Relaxed crystal structures

Al28BC21 (R3), relaxed in r2SCAN:
{"group": "R3", "cell": {"a": 8.803, "c": 25.14}, "sites": [["B", "3a", 0, 0, 0.4312], ["C", "3a", 0, 0, 0.0002], ["C", "9b", 0.4288, 0.1427, -0.0007], ["C", "9b", 0.5766, 0.8601, -0.003], ["C", "3a", 0, 0, 0.2162], ["C", "9b", 0.4321, 0.1392, 0.2169], ["C", "9b", 0.5766, 0.8608, 0.2176], ["C", "3a", 0, 0, 0.7827], ["C", "9b", 0.4545, 0.1631, 0.783], ["C", "9b", 0.5751, 0.8478, 0.7832], ["Al", "3a", 0, 0, 0.1309], ["Al", "9b", 0.4307, 0.1307, 0.13], ["Al", "9b", 0.5904, 0.8729, 0.1359], ["Al", "3a", 0, 0, 0.8696], ["Al", "9b", 0.4322, 0.1462, 0.8748], ["Al", "9b", 0.5742, 0.8496, 0.8727], ["Al", "3a", 0, 0, 0.2918], ["Al", "9b", 0.4299, 0.1414, 0.2947], ["Al", "9b", 0.574, 0.857, 0.2955], ["Al", "3a", 0, 0, 0.7052], ["Al", "9b", 0.4535, 0.1621, 0.7043], ["Al", "9b", 0.5734, 0.8549, 0.7057]]}
